Relaxed crystal structures

ReNiSiP (P63mc), relaxed in r2SCAN:
{"group": "P6_3mc", "cell": {"a": 3.352, "c": 10.952}, "sites": [["Ni", "2a", 0, 0, 0], ["Re", "2a", 0, 0, 0.2554], ["Si", "2b", "1/3", "2/3", 0.1151], ["P", "2b", "1/3", "2/3", 0.3901]]}

ReNiSiP (Pmn21), relaxed in r2SCAN:
{"group": "Pmn2_1", "cell": {"a": 3.138, "b": 5.431, "c": 6.115}, "sites": [["Re", "2a", 0, 0.2606, 0], ["Ni", "2a", 0, 0.7555, 0.101], ["Si", "2a", 0, 0.0641, 0.3718], ["P", "2a", 0, 0.5699, 0.7432]]}

WNiP2 (Pmn21), relaxed in r2SCAN:
{"group": "Pmn2_1", "cell": {"a": 3.231, "b": 5.469, "c": 6.171}, "sites": [["W", "2a", 0, 0.2471, 0], ["Ni", "2a", 0, 0.7622, 0.111], ["P", "2a", 0, 0.0632, 0.3768], ["P", "2a", 0, 0.5192, 0.7055]]}

WCrNi2P4 (Pmmn), relaxed in r2SCAN:
{"group": "Pmmn", "origin": 2, "cell": {"a": 3.307, "b": 11.015, "c": 5.748}, "sites": [["Cr", "2a", 0.25, 0.25, 0.2473], ["W", "2b", 0.25, 0.75, 0.248], ["Ni", "4e", 0.25, 0.0001, 0.2488], ["P", "4e", 0.25, 0.1161, 0.5763], ["P", "4e", 0.25, 0.8843, 0.9111]]}

WMoNi2P4 (P-6m2), relaxed in r2SCAN:
{"group": "P-6m2", "cell": {"a": 3.361, "c": 10.985}, "sites": [["Mo", "1a", 0, 0, 0], ["W", "1b", 0, 0, 0.5], ["Ni", "2g", 0, 0, 0.2497], ["P", "2h", "1/3", "2/3", 0.1372], ["P", "2h", "1/3", "2/3", 0.3623]]}
